Relaxed point defects in Ni2Zn3 (I4/mmm)

Each is one defect in a periodic cell, named by the atoms that it adds and removes. Nearby atoms may have rearranged, and its site needn't be the most stable one. Unless it was free, the lattice is the bulk crystal's, which may come from another functional.

One Ni vacancy (Ni23Zn36), relaxed in r2SCAN:
59
Lattice="-1.3428 4.0285 -8.3909 5.3713 8.057 0 5.3713 -8.057 0" pbc="T T T"
Zn 1.339 4.039 -8.389
Zn 4 -1.318 -8.324
Zn 1.372 1.32 -8.312
Zn 4.007 1.322 -8.33
Zn 6.741 6.733 -8.327
Ni 5.366 -2.68 -6.784
Ni 5.442 0.005 -6.788
Ni 0 2.683 -6.784
Ni 5.37 2.683 -6.782
Ni 8.057 2.662 -6.779
Ni 2.695 2.766 -6.786
Ni 8.057 5.29 -6.784
Ni 2.694 5.4 -6.78
Ni 5.372 5.376 -6.783
Ni 2.687 8.058 -6.781
Ni 5.302 8.053 -6.786
Zn 3.982 -1.293 -5.297
Zn 1.389 1.303 -5.287
Zn 3.988 1.305 -5.276
Zn 6.756 6.755 -5.28
Zn 4.038 -4.031 -5.167
Zn 6.712 -1.347 -5.165
Zn 6.713 1.348 -5.163
Zn 1.339 4.034 -5.179
Zn 4.039 4.035 -5.164
Zn 6.705 4.026 -5.176
Zn 4.033 6.71 -5.159
Zn 4.034 9.405 -5.172
Zn 2.688 -0.007 -3.251
Zn 5.374 -5.372 -3.202
Zn 2.689 -2.669 -3.233
Zn 5.363 -2.687 -3.205
Zn 5.346 -0.009 -3.212
Zn 8.062 0.008 -3.198
Zn 2.673 2.673 -3.219
Zn 5.377 2.69 -3.192
Zn 8.061 2.69 -3.206
Zn 2.673 5.359 -3.194
Zn 5.388 5.366 -3.188
Zn 5.39 8.065 -3.21
Ni 4.022 -4.019 -1.594
Ni 6.687 -4.037 -1.573
Ni 4.019 -1.366 -1.575
Ni 1.364 -1.344 -1.604
Ni 6.701 -1.346 -1.614
Ni 1.343 1.343 -1.603
Ni 4.019 1.334 -1.615
Ni 6.719 1.346 -1.613
Ni 9.404 1.368 -1.579
Ni 4.02 4.02 -1.611
Ni 6.756 4.037 -1.575
Ni 4.033 6.719 -1.621
Zn 8.062 -2.677 -0.015
Zn 5.379 0.01 -0.008
Zn 8.051 -0.009 -0.01
Zn 2.69 2.68 -0.003
Zn 5.37 2.683 -0.017
Zn 5.367 5.374 -0.015
Zn 5.377 8.047 -0.007
